Relaxed surfaces of La11B60Al6Ag (P4/mmm)

Miller indices refer to the conventional cell with roughly a = 4.2 Å, c = 50.5 Å. A slab's termination, or an adsorbate's site, needn't be the most stable one. Unless it was free, the lattice is the bulk crystal's, which may come from another functional.

A (001) slab (2 Ag, 12 Al, 120 B and 22 La atoms), relaxed in r2SCAN:
156
Lattice="5.8732 0 0 0 5.8732 0 0 0 66.4684" pbc="T T F"
Ag 0 0 8
Al 1.495 1.495 9.498
Al 4.378 1.495 9.498
Al 1.495 4.378 9.498
Al 4.378 4.378 9.498
Al 0 0 11.137
Al 2.937 2.937 11.118
La 2.937 0 12.581
La 0 2.937 12.581
B 0 0 13.273
B 2.937 2.937 13.268
B 0.88 0.88 14.539
B 4.994 0.88 14.539
B 2.056 2.056 14.537
B 3.817 2.056 14.537
B 2.056 3.817 14.537
B 3.817 3.817 14.537
B 0.88 4.994 14.539
B 4.994 4.994 14.539
B 0 0 15.79
B 2.937 2.937 15.787
La 2.937 0 16.602
La 0 2.937 16.602
B 0 0 17.454
B 2.937 2.937 17.451
B 0.881 0.881 18.699
B 4.993 0.881 18.699
B 2.056 2.056 18.698
B 3.817 2.056 18.698
B 2.056 3.817 18.698
B 3.817 3.817 18.698
B 0.881 4.993 18.699
B 4.993 4.993 18.699
B 0 0 19.944
B 2.937 2.937 19.943
La 2.937 0 20.785
La 0 2.937 20.785
B 0 0 21.606
B 2.937 2.937 21.606
B 0.881 0.881 22.852
B 4.992 0.881 22.852
B 2.056 2.056 22.852
B 3.818 2.056 22.852
B 2.056 3.818 22.852
B 3.818 3.818 22.852
B 0.881 4.992 22.852
B 4.992 4.992 22.852
B 0 0 24.098
B 2.937 2.937 24.098
La 2.937 0 24.923
La 0 2.937 24.923
B 0 0 25.76
B 2.937 2.937 25.76
B 0.881 0.881 27.005
B 4.992 0.881 27.005
B 2.056 2.056 27.005
B 3.818 2.056 27.005
B 2.056 3.818 27.005
B 3.818 3.818 27.005
B 0.881 4.992 27.005
B 4.992 4.992 27.005
B 0 0 28.25
B 2.937 2.937 28.25
La 2.937 0 29.084
La 0 2.937 29.084
B 0 0 29.912
B 2.937 2.937 29.912
B 0.881 0.881 31.158
B 4.992 0.881 31.158
B 2.056 2.056 31.158
B 3.818 2.056 31.158
B 2.056 3.818 31.158
B 3.818 3.818 31.158
B 0.881 4.992 31.158
B 4.992 4.992 31.158
B 0 0 32.403
B 2.937 2.937 32.403
La 2.937 0 33.234
La 0 2.937 33.234
B 0 0 34.065
B 2.937 2.937 34.065
B 0.881 0.881 35.311
B 4.992 0.881 35.311
B 2.056 2.056 35.311
B 3.818 2.056 35.311
B 2.056 3.818 35.311
B 3.818 3.818 35.311
B 0.881 4.992 35.311
B 4.992 4.992 35.311
B 0 0 36.556
B 2.937 2.937 36.556
La 2.937 0 37.385
La 0 2.937 37.385
B 0 0 38.218
B 2.937 2.937 38.218
B 0.881 0.881 39.464
B 4.992 0.881 39.464
B 2.056 2.056 39.464
B 3.818 2.056 39.464
B 2.056 3.818 39.464
B 3.818 3.818 39.464
B 0.881 4.992 39.464
B 4.992 4.992 39.464
B 0 0 40.709
B 2.937 2.937 40.709
La 2.937 0 41.546
La 0 2.937 41.546
B 0 0 42.371
B 2.937 2.937 42.371
B 0.881 0.881 43.616
B 4.992 0.881 43.616
B 2.056 2.056 43.616
B 3.818 2.056 43.616
B 2.056 3.818 43.616
B 3.818 3.818 43.616
B 0.881 4.992 43.616
B 4.992 4.992 43.616
B 0 0 44.863
B 2.937 2.937 44.862
La 2.937 0 45.684
La 0 2.937 45.684
B 0 0 46.525
B 2.937 2.937 46.525
B 0.881 0.881 47.771
B 4.993 0.881 47.771
B 2.056 2.056 47.77
B 3.817 2.056 47.77
B 2.056 3.817 47.77
B 3.817 3.817 47.77
B 0.881 4.993 47.771
B 4.993 4.993 47.771
B 0 0 49.017
B 2.937 2.937 49.014
La 2.937 0 49.867
La 0 2.937 49.867
B 0 0 50.681
B 2.937 2.937 50.678
B 0.88 0.88 51.932
B 4.993 0.88 51.932
B 2.057 2.057 51.929
B 3.816 2.057 51.929
B 2.057 3.816 51.929
B 3.816 3.816 51.929
B 0.88 4.993 51.932
B 4.993 4.993 51.932
B 0 0 53.201
B 2.937 2.937 53.195
La 2.937 0 53.887
La 0 2.937 53.887
Al 2.937 2.937 55.331
Al 0 0 55.351
Al 1.442 1.442 56.971
Al 4.432 1.442 56.971
Al 1.442 4.432 56.971
Al 4.432 4.432 56.971
Ag 2.937 2.937 58.469

A (001) slab with Ag2Al2 beyond the crystal's formula (4 Ag, 14 Al, 120 B and 22 La atoms), relaxed in r2SCAN:
160
Lattice="5.8732 0 0 0 5.8732 0 0 0 69.8982" pbc="T T F"
Al 2.946 5.864 9.248
Ag 2.947 2.926 9.509
Ag 0.011 5.863 9.509
Al 1.463 1.473 11.25
Al 4.427 1.473 11.249
Al 1.463 4.382 11.249
Al 4.428 4.382 11.249
Al 2.945 2.929 12.864
Al 0.008 5.865 12.864
La 0.008 2.929 14.297
La 2.944 5.866 14.259
B 2.944 2.93 14.994
B 0.007 5.866 14.994
B 0.887 0.874 16.254
B 4.999 0.874 16.253
B 2.063 2.049 16.254
B 3.824 2.049 16.254
B 2.063 3.81 16.253
B 3.824 3.811 16.254
B 0.887 4.986 16.254
B 4.999 4.986 16.254
B 2.943 2.93 17.504
B 0.006 5.867 17.504
La 0.005 2.931 18.324
La 2.942 5.868 18.311
B 2.941 2.932 19.167
B 0.005 5.869 19.167
B 0.885 0.876 20.413
B 4.997 0.876 20.413
B 2.06 2.052 20.413
B 3.821 2.052 20.413
B 2.06 3.813 20.413
B 3.821 3.813 20.413
B 0.885 4.988 20.413
B 4.997 4.988 20.413
B 2.941 2.933 21.658
B 0.004 5.869 21.658
La 0.004 2.933 22.497
La 2.94 5.87 22.496
B 2.94 2.933 23.321
B 0.003 5.87 23.321
B 0.884 0.878 24.567
B 4.995 0.878 24.567
B 2.059 2.052 24.567
B 3.821 2.052 24.567
B 2.059 3.815 24.567
B 3.821 3.815 24.567
B 0.884 4.989 24.567
B 4.995 4.989 24.567
B 2.939 2.934 25.812
B 0.003 5.87 25.812
La 0.002 2.934 26.641
La 2.939 5.871 26.641
B 2.938 2.935 27.474
B 0.002 5.871 27.474
B 0.882 0.879 28.719
B 4.994 0.879 28.719
B 2.057 2.054 28.719
B 3.819 2.054 28.72
B 2.057 3.816 28.719
B 3.819 3.816 28.719
B 0.882 4.991 28.72
B 4.994 4.991 28.719
B 2.938 2.935 29.965
B 0.001 5.872 29.965
La 0.001 2.936 30.797
La 2.938 5.872 30.797
B 2.937 2.936 31.627
B 0.001 5.872 31.627
B 0.882 0.88 32.873
B 4.993 0.88 32.873
B 2.056 2.055 32.873
B 3.818 2.055 32.873
B 2.056 3.817 32.873
B 3.818 3.817 32.873
B 0.882 4.992 32.873
B 4.993 4.992 32.873
B 0 0 34.118
B 2.937 2.936 34.118
La 2.937 0 34.949
La 0 2.937 34.949
B 0 0 35.78
B 2.936 2.937 35.78
B 0.88 0.882 37.025
B 4.992 0.882 37.025
B 2.055 2.056 37.025
B 3.817 2.056 37.026
B 2.055 3.818 37.025
B 3.817 3.818 37.025
B 0.88 4.993 37.026
B 4.992 4.993 37.025
B 5.872 0.001 38.271
B 2.936 2.937 38.271
La 2.936 0.001 39.101
La 5.872 2.938 39.102
B 5.872 0.001 39.933
B 2.935 2.938 39.933
B 0.879 0.882 41.179
B 4.991 0.882 41.178
B 2.054 2.057 41.179
B 3.816 2.057 41.179
B 2.054 3.819 41.178
B 3.816 3.819 41.179
B 0.879 4.994 41.179
B 4.991 4.994 41.179
B 5.871 0.002 42.424
B 2.935 2.938 42.424
La 2.934 0.002 43.257
La 5.871 2.939 43.258
B 5.87 0.003 44.086
B 2.934 2.939 44.086
B 0.878 0.884 45.331
B 4.989 0.884 45.331
B 2.053 2.059 45.331
B 3.815 2.059 45.332
B 2.053 3.821 45.331
B 3.815 3.821 45.331
B 0.878 4.995 45.332
B 4.989 4.995 45.331
B 5.87 0.003 46.577
B 2.933 2.94 46.577
La 2.933 0.004 47.402
La 5.87 2.94 47.402
B 5.869 0.004 48.24
B 2.933 2.941 48.24
B 0.876 0.885 49.485
B 4.989 0.885 49.485
B 2.052 2.06 49.485
B 3.813 2.06 49.485
B 2.052 3.821 49.485
B 3.813 3.821 49.485
B 0.876 4.997 49.485
B 4.989 4.997 49.485
B 5.869 0.005 50.731
B 2.932 2.941 50.731
La 2.931 0.006 51.587
La 5.868 2.942 51.574
B 5.867 0.006 52.394
B 2.93 2.943 52.394
B 0.874 0.887 53.644
B 4.986 0.887 53.644
B 2.049 2.063 53.644
B 3.811 2.063 53.645
B 2.049 3.824 53.644
B 3.811 3.824 53.645
B 0.874 4.999 53.645
B 4.986 4.999 53.645
B 5.867 0.007 54.904
B 2.93 2.943 54.904
La 2.929 0.007 55.64
La 5.865 2.944 55.601
Al 5.865 0.008 57.034
Al 2.928 2.945 57.034
Al 1.445 1.491 58.649
Al 4.41 1.491 58.649
Al 1.446 4.4 58.649
Al 4.41 4.4 58.648
Ag 5.862 0.01 60.389
Ag 2.926 2.948 60.389
Al 2.928 0.009 60.65

A (001) slab with B60La11 beyond the crystal's formula (1 Ag, 6 Al, 120 B and 22 La atoms), relaxed in r2SCAN:
149
Lattice="4.153 0 0 0 4.153 0 0 0 107.888" pbc="T T F"
La 2.077 2.077 8.046
B 0 0 8.507
B 1.244 0 9.817
B 2.909 0 9.817
B 0 1.244 9.817
B 0 2.909 9.817
B 0 0 11.079
La 2.077 2.077 11.857
B 0 0 12.742
B 1.245 0 13.988
B 2.908 0 13.988
B 0 1.245 13.988
B 0 2.908 13.988
B 0 0 15.232
La 2.077 2.077 16.086
B 0 0 16.896
B 1.246 0 18.142
B 2.907 0 18.142
B 0 1.246 18.142
B 0 2.907 18.142
B 0 0 19.389
La 2.077 2.077 20.214
B 0 0 21.05
B 1.246 0 22.296
B 2.907 0 22.296
B 0 1.246 22.296
B 0 2.907 22.296
B 0 0 23.541
La 2.077 2.077 24.371
B 0 0 25.203
B 1.246 0 26.449
B 2.907 0 26.449
B 0 1.246 26.449
B 0 2.907 26.449
B 0 0 27.695
La 2.077 2.077 28.527
B 0 0 29.357
B 1.246 0 30.602
B 2.907 0 30.602
B 0 1.246 30.602
B 0 2.907 30.602
B 0 0 31.848
La 2.077 2.077 32.679
B 0 0 33.51
B 1.246 0 34.756
B 2.907 0 34.756
B 0 1.246 34.756
B 0 2.907 34.756
B 0 0 36.001
La 2.077 2.077 36.83
B 0 0 37.664
B 1.246 0 38.909
B 2.907 0 38.909
B 0 1.246 38.909
B 0 2.907 38.909
B 0 0 40.155
La 2.077 2.077 40.986
B 0 0 41.818
B 1.246 0 43.063
B 2.907 0 43.063
B 0 1.246 43.063
B 0 2.907 43.063
B 0 0 44.309
La 2.077 2.077 45.155
B 0 0 45.972
B 1.245 0 47.222
B 2.908 0 47.222
B 0 1.245 47.222
B 0 2.908 47.222
B 0 0 48.48
La 2.077 2.077 49.235
Al 0 0 50.611
Al 2.077 0 52.222
Al 0 2.077 52.222
Ag 0 0 53.944
Al 2.077 0 55.666
Al 0 2.077 55.666
Al 0 0 57.277
La 2.077 2.077 58.653
B 0 0 59.408
B 1.245 0 60.666
B 2.908 0 60.666
B 0 1.245 60.666
B 0 2.908 60.666
B 0 0 61.916
La 2.077 2.077 62.733
B 0 0 63.579
B 1.246 0 64.825
B 2.907 0 64.825
B 0 1.246 64.825
B 0 2.907 64.825
B 0 0 66.07
La 2.077 2.077 66.902
B 0 0 67.733
B 1.246 0 68.979
B 2.907 0 68.979
B 0 1.246 68.979
B 0 2.907 68.979
B 0 0 70.224
La 2.077 2.077 71.058
B 0 0 71.887
B 1.246 0 73.132
B 2.907 0 73.132
B 0 1.246 73.132
B 0 2.907 73.132
B 0 0 74.378
La 2.077 2.077 75.209
B 0 0 76.04
B 1.246 0 77.286
B 2.907 0 77.286
B 0 1.246 77.286
B 0 2.907 77.286
B 0 0 78.531
La 2.077 2.077 79.361
B 0 0 80.193
B 1.246 0 81.439
B 2.907 0 81.439
B 0 1.246 81.439
B 0 2.907 81.439
B 0 0 82.685
La 2.077 2.077 83.517
B 0 0 84.347
B 1.246 0 85.592
B 2.907 0 85.592
B 0 1.246 85.592
B 0 2.907 85.592
B 0 0 86.838
La 2.077 2.077 87.674
B 0 0 88.499
B 1.246 0 89.745
B 2.907 0 89.745
B 0 1.246 89.745
B 0 2.907 89.745
B 0 0 90.992
La 2.077 2.077 91.802
B 0 0 92.656
B 1.245 0 93.9
B 2.908 0 93.9
B 0 1.245 93.9
B 0 2.908 93.9
B 0 0 95.146
La 2.077 2.077 96.031
B 0 0 96.809
B 1.244 0 98.071
B 2.909 0 98.071
B 0 1.244 98.071
B 0 2.909 98.071
B 0 0 99.381
La 2.077 2.077 99.842
